Relaxed crystal structures

PbI2 (P63mc), relaxed in HSE06+D3:
{"group": "P6_3mc", "cell": {"a": 4.51, "c": 13.738}, "sites": [["Pb", "2b", "1/3", "2/3", 0], ["I", "2a", 0, 0, 0.1364], ["I", "2b", "1/3", "2/3", 0.3637]]}
